Relaxed structures from a DFT study of an adlayer of ZrCp on Si-terminated ZrSi2(021) (axes c < a < b)

They can include metastable forms and reference structures, such as a clean host or a free molecule. Learned potentials proposed many of the starting structures, and made any amorphous part.

A slab (C35H35Si60Zr37), relaxed in rev-vdW-DF2 with the first 50 atoms held:
167
Lattice="12.395 0 0 -1.3933 12.3164 0 0 0 30" pbc="T T F"
Si 7.082 2.377 6
Si 4.324 4.841 6
Si 1.566 7.304 6
Si 11.204 9.767 6
Si 8.446 12.23 6
Si 2.045 2.289 6.352
Si 11.682 4.753 6.352
Si 8.925 7.216 6.352
Si 6.167 9.679 6.352
Si 3.409 12.143 6.352
Zr 0.223 0.25 7.045
Zr 9.861 2.713 7.045
Zr 7.103 5.177 7.045
Zr 4.345 7.64 7.045
Zr 1.588 10.103 7.045
Zr 7.454 0.019 7.301
Zr 4.696 2.482 7.301
Zr 1.939 4.946 7.301
Zr -0.819 7.409 7.301
Zr 8.818 9.872 7.301
Si 2.875 0.443 7.994
Si 0.117 2.906 7.994
Si 9.754 5.369 7.994
Si 6.997 7.833 7.994
Si 4.239 10.296 7.994
Si 10.233 0.355 8.345
Si 7.476 2.818 8.345
Si 4.718 5.282 8.345
Si 1.96 7.745 8.345
Si -0.797 10.208 8.345
Si 5.992 1.158 9.291
Si 3.235 3.621 9.291
Si 0.477 6.085 9.291
Si 10.114 8.548 9.291
Si 7.357 11.011 9.291
Si 0.956 1.07 9.642
Si 10.593 3.533 9.642
Si 7.835 5.997 9.642
Si 5.078 8.46 9.642
Si 2.32 10.923 9.642
Zr 8.771 1.494 10.335
Zr 6.014 3.957 10.335
Zr 3.256 6.421 10.335
Zr 0.499 8.884 10.335
Zr 10.136 11.347 10.335
Zr 3.607 1.263 10.591
Zr 0.849 3.726 10.591
Zr 10.487 6.189 10.591
Zr 7.729 8.653 10.591
Zr 4.971 11.116 10.591
Si 11.428 1.691 11.255
Si 8.692 4.153 11.258
Si 5.925 6.625 11.294
Si 3.15 9.09 11.259
Si 0.386 11.568 11.279
Si 6.385 1.624 11.64
Si 0.877 6.526 11.644
Si 3.633 4.063 11.655
Si 10.523 8.985 11.667
Si 7.769 11.458 11.659
Si 2.172 2.437 12.611
Si 11.826 4.886 12.614
Si 9.074 7.338 12.639
Si 6.3 9.825 12.616
Si 3.5 12.306 12.586
Si 9.469 2.253 12.99
Si 6.786 4.736 12.977
Si 3.974 7.259 12.955
Si 1.179 9.703 12.965
Si 10.796 12.1 13.06
Zr 7.612 0.245 13.585
Zr 4.902 2.697 13.677
Zr 2.151 5.199 13.664
Zr -0.593 7.571 13.651
Zr 8.988 10.032 13.655
Zr -0.248 2.476 13.77
Zr 9.443 4.941 13.842
Zr 3.878 9.945 13.77
Zr 2.498 0.061 13.853
Zr 6.671 7.459 13.881
Si 4.867 5.352 14.311
Si 7.627 2.942 14.461
Si 2.038 8.032 14.49
Si -0.71 10.285 14.47
Si 10.293 0.521 14.553
Si 5.157 0.163 14.932
Si 2.291 2.718 15.005
Si -0.25 4.973 15.031
Si 9.358 7.535 15.025
Si 6.358 10.1 15
Zr 4.229 7.34 15.949
H 7.403 7.055 16.146
H -0.48 12.215 16.227
H 8.362 9.733 16.368
Zr 3.615 4.527 16.482
H 10.047 2.784 16.551
Zr 1.108 6.759 16.599
H 1.595 10.537 16.637
C 6.476 7.067 16.748
Zr 10.962 8.945 16.733
Zr 7.601 11.797 16.657
Zr 3.629 1.297 16.791
H 7.834 4.22 16.811
Zr 10.507 5.894 16.827
H 10.047 11.845 16.916
H 6.709 1.477 17.001
H 6.101 4.867 16.961
C 0.225 12.262 17.05
C 5.827 5.886 17.244
C 9.873 3.537 17.317
C 1.306 11.367 17.28
H 5.037 3.017 17.357
H 6.327 9.185 17.429
C 8.874 9.945 17.352
H 4.627 11.205 17.426
C 8.685 4.297 17.476
C 6.01 8.156 17.541
C 9.863 10.979 17.569
C 7.192 0.786 17.691
C 5.443 11.737 17.912
C 1.583 0.886 18.118
H 2.272 3.588 18.134
H 0.854 1.686 18.228
C 0.497 8.448 18.217
C 4.489 2.95 18.348
C 4.945 6.265 18.284
H 0.173 9.491 18.326
C 10.76 3.892 18.369
C 5.032 7.682 18.431
C 9.017 8.965 18.381
C 8.333 1.072 18.493
H 11.75 3.471 18.532
C -0.309 7.232 18.511
H 8.369 8.108 18.528
C 1.866 8.153 18.526
H 2.66 8.89 18.498
C 1.938 11.762 18.495
H 8.833 2.029 18.571
C 8.834 5.135 18.614
C 3.209 3.558 18.722
C 10.514 10.675 18.789
C 6.362 11.199 18.851
H 2.823 11.312 18.94
C 2.637 0.564 19.017
H 4.443 5.573 18.955
H 8.081 5.814 19.01
C 0.657 6.255 19.004
C 1.935 6.833 19.032
H 11.089 7.269 18.963
C 10.114 4.874 19.169
H 4.505 8.274 19.175
H 6.376 10.184 19.238
H -1.09 11.269 19.244
C 7.29 12.21 19.194
C 10.019 9.449 19.267
H 0.406 5.266 19.374
H 2.811 6.337 19.423
C 5.266 2.882 19.545
H 6.305 2.566 19.587
H 2.9 1.109 19.921
H 8.135 12.094 19.869
C 3.214 3.713 20.113
H 10.526 5.344 20.061
H 10.37 8.946 20.167
C 4.479 3.313 20.611
H 2.365 4.049 20.708
H 4.79 3.351 21.654

A slab (C35H35Si60Zr37), relaxed in rev-vdW-DF2 with the first 50 atoms held:
167
Lattice="12.395 0 0 -1.3933 12.3164 0 0 0 30" pbc="T T F"
Si 7.082 2.377 6
Si 4.324 4.841 6
Si 1.566 7.304 6
Si 11.204 9.767 6
Si 8.446 12.23 6
Si 2.045 2.289 6.352
Si 11.682 4.753 6.352
Si 8.925 7.216 6.352
Si 6.167 9.679 6.352
Si 3.409 12.143 6.352
Zr 0.223 0.25 7.045
Zr 9.861 2.713 7.045
Zr 7.103 5.177 7.045
Zr 4.345 7.64 7.045
Zr 1.588 10.103 7.045
Zr 7.454 0.019 7.301
Zr 4.696 2.482 7.301
Zr 1.939 4.946 7.301
Zr -0.819 7.409 7.301
Zr 8.818 9.872 7.301
Si 2.875 0.443 7.994
Si 0.117 2.906 7.994
Si 9.754 5.369 7.994
Si 6.997 7.833 7.994
Si 4.239 10.296 7.994
Si 10.233 0.355 8.345
Si 7.476 2.818 8.345
Si 4.718 5.282 8.345
Si 1.96 7.745 8.345
Si -0.797 10.208 8.345
Si 5.992 1.158 9.291
Si 3.235 3.621 9.291
Si 0.477 6.085 9.291
Si 10.114 8.548 9.291
Si 7.357 11.011 9.291
Si 0.956 1.07 9.642
Si 10.593 3.533 9.642
Si 7.835 5.997 9.642
Si 5.078 8.46 9.642
Si 2.32 10.923 9.642
Zr 8.771 1.494 10.335
Zr 6.014 3.957 10.335
Zr 3.256 6.421 10.335
Zr 0.499 8.884 10.335
Zr 10.136 11.347 10.335
Zr 3.607 1.263 10.591
Zr 0.849 3.726 10.591
Zr 10.487 6.189 10.591
Zr 7.729 8.653 10.591
Zr 4.971 11.116 10.591
Si 8.689 4.154 11.25
Si 11.423 1.69 11.269
Si 5.913 6.628 11.284
Si 3.156 9.086 11.267
Si 0.386 11.572 11.26
Si 0.87 6.524 11.645
Si 6.401 1.618 11.654
Si 3.632 4.071 11.656
Si 10.518 8.99 11.665
Si 7.773 11.455 11.67
Si 2.163 2.448 12.605
Si 11.826 4.883 12.627
Si 9.064 7.326 12.606
Si 6.309 9.829 12.634
Si 3.512 12.304 12.588
Si 1.214 9.699 12.933
Si 9.485 2.217 13.031
Si 6.764 4.75 12.957
Si 3.968 7.255 12.97
Si 10.777 12.131 13.023
Zr 7.622 0.222 13.627
Zr -0.608 7.573 13.645
Zr 4.89 2.698 13.665
Zr 2.145 5.214 13.676
Zr 8.995 10.028 13.679
Zr 2.507 0.068 13.819
Zr -0.249 2.482 13.793
Zr 9.431 4.929 13.831
Zr 6.667 7.447 13.832
Zr 3.887 9.947 13.786
Si 7.59 2.952 14.39
Si 4.889 5.351 14.388
Si -0.678 10.34 14.376
Si 1.998 8.048 14.527
Si 10.319 0.481 14.638
Si 5.142 0.17 14.943
Si 2.295 2.724 14.996
Si 9.292 7.536 14.985
Si 6.409 10.027 15.041
Si -0.244 5.003 15.05
Zr 4.234 7.389 15.953
H 9.844 2.821 16.335
Zr 11.01 8.972 16.449
H -0.604 12.226 16.375
Zr 3.505 4.577 16.502
H 7.351 7.06 16.458
H 1.482 10.504 16.585
H 7.668 4.322 16.682
Zr 1.013 6.837 16.67
Zr 3.551 1.25 16.771
H 7.177 1.527 16.792
Zr 10.414 5.909 16.781
Zr 7.837 11.524 16.779
C 6.413 7.1 17.019
H 8.499 9.164 16.983
C 9.7 3.558 17.122
H 10.22 11.312 17.123
H 5.005 2.98 17.213
C 0.143 12.215 17.163
C 8.532 4.333 17.339
H 5.952 4.923 17.295
C 1.243 11.317 17.271
H 4.739 11.399 17.294
C 7.535 0.816 17.535
C 5.666 5.962 17.463
H 6.214 9.25 17.561
C 5.862 8.234 17.677
C 5.586 11.847 17.81
C 8.961 9.572 17.905
C 9.894 10.678 17.973
C 4.528 2.882 18.238
H 2.301 3.518 18.189
C 10.612 3.833 18.182
C 1.6 0.808 18.254
H 11.591 3.376 18.306
C 4.651 6.406 18.346
C 0.198 8.492 18.262
C 8.632 1.008 18.423
H 0.89 1.609 18.449
C 4.759 7.826 18.448
H -0.211 9.513 18.354
C 1.98 11.68 18.434
H 9.257 1.888 18.493
C 8.716 5.1 18.521
C -0.586 7.254 18.49
C 3.277 3.49 18.71
C 1.536 8.238 18.697
H 2.312 8.992 18.716
H 10.767 7.299 18.845
H 2.903 11.22 18.784
C 6.332 11.271 18.871
C 2.733 0.469 19.044
C 9.991 4.772 19.049
H 4.047 5.746 18.959
H 7.994 5.786 18.958
C 0.361 6.295 19.051
H 4.159 8.466 19.088
C 1.617 6.908 19.176
C 8.833 9.059 19.221
C 7.352 12.176 19.239
H 6.417 2.457 19.348
H 6.164 10.302 19.332
C 10.303 10.806 19.325
C 5.379 2.781 19.382
H 0.125 5.29 19.383
H 8.192 8.223 19.499
H 2.482 6.437 19.623
H 11.012 11.544 19.693
H 3.077 0.994 19.933
H 10.415 5.185 19.962
H 8.103 12.007 20.005
C 3.373 3.608 20.102
C 9.661 9.804 20.075
C 4.665 3.191 20.507
H 2.565 3.932 20.757
H 9.788 9.636 21.144
H 5.042 3.199 21.528

A slab (C35H35Si60Zr37), relaxed in rev-vdW-DF2 with the first 50 atoms held:
167
Lattice="12.395 0 0 -1.3933 12.3164 0 0 0 30" pbc="T T F"
Si 7.082 2.377 6
Si 4.324 4.841 6
Si 1.566 7.304 6
Si 11.204 9.767 6
Si 8.446 12.23 6
Si 2.045 2.289 6.352
Si 11.682 4.753 6.352
Si 8.925 7.216 6.352
Si 6.167 9.679 6.352
Si 3.409 12.143 6.352
Zr 0.223 0.25 7.045
Zr 9.861 2.713 7.045
Zr 7.103 5.177 7.045
Zr 4.345 7.64 7.045
Zr 1.588 10.103 7.045
Zr 7.454 0.019 7.301
Zr 4.696 2.482 7.301
Zr 1.939 4.946 7.301
Zr -0.819 7.409 7.301
Zr 8.818 9.872 7.301
Si 2.875 0.443 7.994
Si 0.117 2.906 7.994
Si 9.754 5.369 7.994
Si 6.997 7.833 7.994
Si 4.239 10.296 7.994
Si 10.233 0.355 8.345
Si 7.476 2.818 8.345
Si 4.718 5.282 8.345
Si 1.96 7.745 8.345
Si -0.797 10.208 8.345
Si 5.992 1.158 9.291
Si 3.235 3.621 9.291
Si 0.477 6.085 9.291
Si 10.114 8.548 9.291
Si 7.357 11.011 9.291
Si 0.956 1.07 9.642
Si 10.593 3.533 9.642
Si 7.835 5.997 9.642
Si 5.078 8.46 9.642
Si 2.32 10.923 9.642
Zr 8.771 1.494 10.335
Zr 6.014 3.957 10.335
Zr 3.256 6.421 10.335
Zr 0.499 8.884 10.335
Zr 10.136 11.347 10.335
Zr 3.607 1.263 10.591
Zr 0.849 3.726 10.591
Zr 10.487 6.189 10.591
Zr 7.729 8.653 10.591
Zr 4.971 11.116 10.591
Si 11.427 1.69 11.255
Si 8.692 4.153 11.257
Si 5.925 6.625 11.294
Si 3.15 9.09 11.259
Si 0.386 11.567 11.279
Si 6.385 1.623 11.641
Si 0.877 6.525 11.644
Si 3.632 4.062 11.654
Si 10.523 8.984 11.667
Si 7.768 11.458 11.659
Si 2.17 2.435 12.609
Si 11.825 4.885 12.612
Si 9.073 7.336 12.639
Si 6.299 9.825 12.617
Si 3.5 12.305 12.588
Si 9.468 2.251 12.991
Si 6.785 4.735 12.975
Si 3.974 7.259 12.955
Si 1.177 9.701 12.966
Si 10.795 12.098 13.061
Zr 7.611 0.244 13.586
Zr 4.9 2.696 13.676
Zr 2.151 5.197 13.664
Zr -0.594 7.569 13.651
Zr 8.986 10.03 13.655
Zr -0.249 2.474 13.769
Zr 9.443 4.938 13.84
Zr 3.877 9.944 13.771
Zr 2.498 0.059 13.852
Zr 6.67 7.458 13.882
Si 4.868 5.351 14.31
Si 7.625 2.942 14.457
Si 2.037 8.029 14.489
Si -0.713 10.282 14.472
Si 10.294 0.516 14.556
Si 5.159 0.166 14.935
Si 2.289 2.715 15.002
Si -0.251 4.971 15.027
Si 9.357 7.53 15.025
Si 6.355 10.098 15.002
Zr 4.226 7.334 15.951
H 7.4 7.062 16.152
H -0.522 12.234 16.237
H 8.344 9.713 16.378
H 10.037 2.773 16.524
Zr 3.615 4.519 16.478
Zr 1.104 6.755 16.597
H 1.543 10.529 16.601
Zr 10.961 8.936 16.738
Zr 7.606 11.787 16.662
Zr 3.61 1.283 16.786
H 7.827 4.206 16.817
Zr 10.503 5.882 16.825
C 6.471 7.065 16.752
H 10.031 11.825 16.929
H 6.76 1.517 17.012
H 6.105 4.862 16.952
C 0.192 12.262 17.053
C 5.829 5.878 17.243
C 9.871 3.521 17.296
C 1.27 11.355 17.257
H 5.032 2.998 17.352
H 6.309 9.18 17.444
C 8.865 9.919 17.357
H 4.618 11.26 17.419
C 8.684 4.279 17.474
C 5.997 8.149 17.55
C 9.848 10.956 17.58
C 7.226 0.811 17.698
C 5.444 11.77 17.912
C 1.573 0.871 18.133
H 2.265 3.573 18.116
C 0.491 8.432 18.226
H 0.852 1.675 18.265
C 4.48 2.931 18.34
C 10.768 3.866 18.344
C 4.944 6.246 18.283
H 0.165 9.474 18.341
C 5.023 7.663 18.438
C 9.012 8.935 18.383
C 8.371 1.066 18.506
H 11.76 3.445 18.492
C -0.312 7.213 18.514
C 1.862 8.137 18.531
H 8.367 8.075 18.527
H 2.655 8.875 18.505
C 1.921 11.73 18.468
H 8.895 2.009 18.592
C 8.843 5.105 18.618
C 3.198 3.537 18.71
C 10.502 10.651 18.797
C 6.345 11.206 18.851
H 2.807 11.265 18.896
C 2.637 0.531 19.013
H 4.445 5.55 18.952
H 8.093 5.78 19.028
C 0.657 6.233 18.998
C 1.934 6.814 19.028
H 11.087 7.245 18.967
C 10.129 4.839 19.16
H 4.491 8.248 19.185
H 6.333 10.188 19.233
C 7.297 12.191 19.201
C 10.013 9.419 19.27
H -1.107 11.248 19.256
H 0.409 5.241 19.36
H 2.812 6.316 19.412
C 5.249 2.855 19.542
H 6.289 2.54 19.588
H 2.916 1.062 19.921
H 8.136 12.052 19.88
C 3.194 3.682 20.102
H 10.548 5.3 20.052
H 10.368 8.914 20.166
C 4.455 3.279 20.606
H 2.341 4.013 20.694
H 4.759 3.308 21.651

A slab (C35H35Si60Zr37), relaxed in rev-vdW-DF2 with the first 50 atoms held:
167
Lattice="12.395 0 0 -1.3933 12.3164 0 0 0 30" pbc="T T F"
Si 7.082 2.377 6
Si 4.324 4.841 6
Si 1.566 7.304 6
Si 11.204 9.767 6
Si 8.446 12.23 6
Si 2.045 2.289 6.352
Si 11.682 4.753 6.352
Si 8.925 7.216 6.352
Si 6.167 9.679 6.352
Si 3.409 12.143 6.352
Zr 0.223 0.25 7.045
Zr 9.861 2.713 7.045
Zr 7.103 5.177 7.045
Zr 4.345 7.64 7.045
Zr 1.588 10.103 7.045
Zr 7.454 0.019 7.301
Zr 4.696 2.482 7.301
Zr 1.939 4.946 7.301
Zr -0.819 7.409 7.301
Zr 8.818 9.872 7.301
Si 2.875 0.443 7.994
Si 0.117 2.906 7.994
Si 9.754 5.369 7.994
Si 6.997 7.833 7.994
Si 4.239 10.296 7.994
Si 10.233 0.355 8.345
Si 7.476 2.818 8.345
Si 4.718 5.282 8.345
Si 1.96 7.745 8.345
Si -0.797 10.208 8.345
Si 5.992 1.158 9.291
Si 3.235 3.621 9.291
Si 0.477 6.085 9.291
Si 10.114 8.548 9.291
Si 7.357 11.011 9.291
Si 0.956 1.07 9.642
Si 10.593 3.533 9.642
Si 7.835 5.997 9.642
Si 5.078 8.46 9.642
Si 2.32 10.923 9.642
Zr 8.771 1.494 10.335
Zr 6.014 3.957 10.335
Zr 3.256 6.421 10.335
Zr 0.499 8.884 10.335
Zr 10.136 11.347 10.335
Zr 3.607 1.263 10.591
Zr 0.849 3.726 10.591
Zr 10.487 6.189 10.591
Zr 7.729 8.653 10.591
Zr 4.971 11.116 10.591
Si 8.691 4.153 11.25
Si 11.425 1.689 11.256
Si 5.927 6.624 11.28
Si 3.149 9.088 11.265
Si 0.384 11.566 11.28
Si 6.383 1.62 11.642
Si 0.877 6.522 11.646
Si 3.639 4.057 11.652
Si 10.524 8.998 11.673
Si 7.765 11.462 11.663
Si 2.178 2.432 12.614
Si 11.823 4.878 12.594
Si 9.08 7.352 12.632
Si 6.295 9.838 12.627
Si 3.495 12.3 12.59
Si 9.469 2.251 12.99
Si 6.791 4.734 12.956
Si 3.988 7.241 12.954
Si 1.169 9.686 13.003
Si 10.789 12.098 13.064
Zr 7.604 0.249 13.596
Zr 4.909 2.694 13.683
Zr 2.179 5.18 13.66
Zr -0.608 7.563 13.655
Zr 8.966 10.042 13.672
Zr -0.244 2.47 13.764
Zr 9.435 4.954 13.819
Zr 6.675 7.464 13.837
Zr 3.871 9.935 13.779
Zr 2.493 0.056 13.853
Si 4.929 5.349 14.343
Si 7.636 2.956 14.456
Si 2.068 7.961 14.47
Si -0.75 10.284 14.488
Si 10.286 0.528 14.571
Si 5.143 0.165 14.932
Si 2.298 2.724 15.015
Si -0.269 4.962 14.978
Si 9.302 7.558 15.029
Si 6.35 10.088 15.026
Zr 4.271 7.315 15.974
H 0.802 0.009 16.191
Zr 3.703 4.469 16.5
H 7.397 6.977 16.457
H 0.441 8.664 16.483
H 10.063 2.803 16.599
Zr 1.264 6.542 16.567
H 8.179 9.8 16.608
H 1.442 10.602 16.61
Zr 7.531 11.852 16.681
Zr 3.597 1.288 16.808
H 7.834 4.245 16.828
Zr 10.495 5.896 16.77
Zr 10.747 9.087 16.762
H 6.752 1.643 16.949
C 1.507 0.036 17.017
C 6.468 7.044 17.028
H 9.916 11.948 17.063
C 9.888 3.578 17.343
C 1.156 11.418 17.267
H 6.005 4.88 17.361
H 4.511 11.412 17.372
H 5.072 2.958 17.478
C 8.694 4.338 17.484
C 5.704 5.924 17.496
H 6.291 9.212 17.513
C 0.391 8.441 17.626
C 8.746 10.043 17.563
C 7.171 0.931 17.66
C 5.939 8.199 17.659
C 9.767 11.063 17.708
C 5.335 11.907 17.883
C 1.493 0.976 18.084
H 2.293 3.672 18.109
C -0.347 7.201 18.064
H 2.458 9.149 18.094
H 0.793 1.802 18.187
C 1.684 8.405 18.245
H 10.921 7.31 18.305
C 4.461 2.893 18.426
C 10.781 3.973 18.378
C 4.695 6.404 18.377
C 4.827 7.824 18.438
C 8.299 1.157 18.501
H 11.781 3.577 18.543
C 1.783 11.785 18.491
H 8.851 2.084 18.596
C 8.85 5.215 18.59
C 8.968 9.053 18.561
C 3.201 3.57 18.74
H 8.351 8.175 18.723
C 10.555 10.704 18.828
C 6.186 11.326 18.856
C 2.516 0.611 19.003
H 4.056 5.782 18.997
H 8.097 5.901 18.973
C 0.534 6.584 19.047
H 4.23 8.494 19.049
H 2.639 11.299 18.953
C 10.137 4.982 19.144
C 1.735 7.293 19.12
H 6.123 10.315 19.248
H -0.985 11.26 19.204
C 7.161 12.282 19.221
C 10.091 9.47 19.325
H 0.292 5.698 19.627
C 5.159 2.754 19.666
H 6.174 2.373 19.759
H 2.568 7.021 19.762
H 2.779 1.14 19.916
H 7.978 12.122 19.923
H 10.546 5.492 20.014
C 3.132 3.7 20.13
H 10.544 8.916 20.146
C 4.339 3.213 20.693
H 2.266 4.071 20.679
H 4.588 3.211 21.753

A slab (C40H40Si60Zr38), relaxed in rev-vdW-DF2 with the first 50 atoms held:
178
Lattice="12.395 0 0 -1.3933 12.3164 0 0 0 30" pbc="T T F"
Si 7.082 2.377 6
Si 4.324 4.841 6
Si 1.566 7.304 6
Si 11.204 9.767 6
Si 8.446 12.23 6
Si 2.045 2.289 6.352
Si 11.682 4.753 6.352
Si 8.925 7.216 6.352
Si 6.167 9.679 6.352
Si 3.409 12.143 6.352
Zr 0.223 0.25 7.045
Zr 9.861 2.713 7.045
Zr 7.103 5.177 7.045
Zr 4.345 7.64 7.045
Zr 1.588 10.103 7.045
Zr 7.454 0.019 7.301
Zr 4.696 2.482 7.301
Zr 1.939 4.946 7.301
Zr -0.819 7.409 7.301
Zr 8.818 9.872 7.301
Si 2.875 0.443 7.994
Si 0.117 2.906 7.994
Si 9.754 5.369 7.994
Si 6.997 7.833 7.994
Si 4.239 10.296 7.994
Si 10.233 0.355 8.345
Si 7.476 2.818 8.345
Si 4.718 5.282 8.345
Si 1.96 7.745 8.345
Si -0.797 10.208 8.345
Si 5.992 1.158 9.291
Si 3.235 3.621 9.291
Si 0.477 6.085 9.291
Si 10.114 8.548 9.291
Si 7.357 11.011 9.291
Si 0.956 1.07 9.642
Si 10.593 3.533 9.642
Si 7.835 5.997 9.642
Si 5.078 8.46 9.642
Si 2.32 10.923 9.642
Zr 8.771 1.494 10.335
Zr 6.014 3.957 10.335
Zr 3.256 6.421 10.335
Zr 0.499 8.884 10.335
Zr 10.136 11.347 10.335
Zr 3.607 1.263 10.591
Zr 0.849 3.726 10.591
Zr 10.487 6.189 10.591
Zr 7.729 8.653 10.591
Zr 4.971 11.116 10.591
Si 8.681 4.165 11.238
Si 11.426 1.69 11.251
Si 5.918 6.627 11.293
Si 3.163 9.076 11.263
Si 0.395 11.559 11.257
Si 6.396 1.629 11.639
Si 3.628 4.058 11.67
Si 0.886 6.528 11.666
Si 10.515 9.002 11.67
Si 7.766 11.457 11.651
Si 2.184 2.421 12.635
Si 11.806 4.9 12.59
Si 9.049 7.379 12.63
Si 6.317 9.842 12.636
Si 3.54 12.281 12.553
Si 6.758 4.748 12.95
Si 9.482 2.311 12.956
Si 3.953 7.213 12.973
Si 1.215 9.676 12.964
Si 10.844 12.139 13.012
Zr 7.66 0.266 13.585
Zr -0.237 2.512 13.747
Zr 4.892 2.661 13.668
Zr 2.135 5.136 13.715
Zr -0.623 7.611 13.677
Zr 9.025 10.118 13.697
Zr 2.566 0.014 13.788
Zr 9.406 4.987 13.808
Zr 3.896 9.909 13.778
Zr 6.639 7.472 13.871
Si 4.881 5.306 14.341
Si 7.618 2.97 14.415
Si 2.015 7.936 14.495
Si -0.633 10.309 14.503
Si 10.294 0.617 14.569
Si 5.178 0.142 14.872
Si -0.361 5.017 14.97
Si 9.271 7.622 15.013
Si 6.383 10.123 15.028
Si 2.206 2.492 15.134
Zr 0.207 0.254 15.996
Zr 4.139 7.238 15.981
H 7.255 7.09 16.34
H 1.749 10.307 16.258
Zr 3.747 4.331 16.489
H 8.442 9.692 16.507
H 7.692 4.525 16.601
Zr 1.202 6.456 16.614
H 0.466 8.67 16.641
Zr 7.74 11.748 16.664
H 9.861 3.01 16.782
Zr 10.395 5.992 16.79
Zr 10.77 9.163 16.753
Zr 3.715 1.032 16.88
C 6.322 7.099 16.919
H 7.827 2.14 16.966
H 5.508 2.661 16.979
H 6.221 0.067 17.053
C 1.849 10.935 17.139
H 11.485 1.858 17.253
H 0.938 3.705 17.322
H 5.98 4.901 17.252
C 8.439 4.621 17.382
C 5.635 5.926 17.395
C 9.603 3.813 17.47
H 6.123 9.234 17.527
C 7.957 1.291 17.627
C 5.792 8.206 17.637
C 8.765 9.971 17.577
H 3.986 10.677 17.604
H -0.249 11.472 17.631
C 7.085 0.186 17.696
C 0.397 8.356 17.744
H 9.734 12.071 17.656
C 9.877 10.954 17.806
C 0.819 11.671 17.78
C 3.037 11.135 17.866
C -0.086 1.824 17.998
C 5.201 2.763 18.05
H 2.871 2.806 18.141
C 0.713 3.017 18.146
C -0.403 7.159 18.137
H 2.472 8.947 18.287
C 8.475 5.559 18.446
C 4.673 6.327 18.361
H 10.879 7.29 18.362
C 1.671 8.232 18.383
C 4.755 7.746 18.474
C 8.908 8.916 18.526
C 8.996 1.08 18.567
C 3.875 2.953 18.597
C 10.344 4.24 18.603
H 8.234 8.076 18.612
H 7.695 6.266 18.695
C 6.178 11.6 18.674
H 9.804 1.76 18.803
C 1.374 12.306 18.931
H 11.273 3.819 18.962
H 4.1 5.649 18.991
C 10.539 10.465 18.998
H 5.732 10.658 18.981
C 2.755 11.993 18.968
C 6.11 2.936 19.125
H 7.189 2.936 19.05
C 0.395 6.484 19.137
C 9.652 5.321 19.193
C 1.642 7.1 19.235
H 4.176 8.363 19.154
C 7.365 12.154 19.206
C 12.068 1.361 19.348
C 9.973 9.251 19.395
C 0.979 3.219 19.493
H -1.032 10.963 19.502
H 11.455 0.517 19.647
H 2.227 0.643 19.613
H 4.869 0.068 19.685
H 0.063 5.612 19.691
H 1.561 4.037 19.904
H 2.45 6.77 19.884
C 4.019 3.143 19.995
H 7.999 11.689 19.96
H 9.96 5.862 20.087
C 0.351 2.182 20.238
H 10.334 8.643 20.225
C 5.384 3.159 20.3
H 3.205 3.219 20.707
H 0.39 2.055 21.32
H 5.816 3.318 21.287
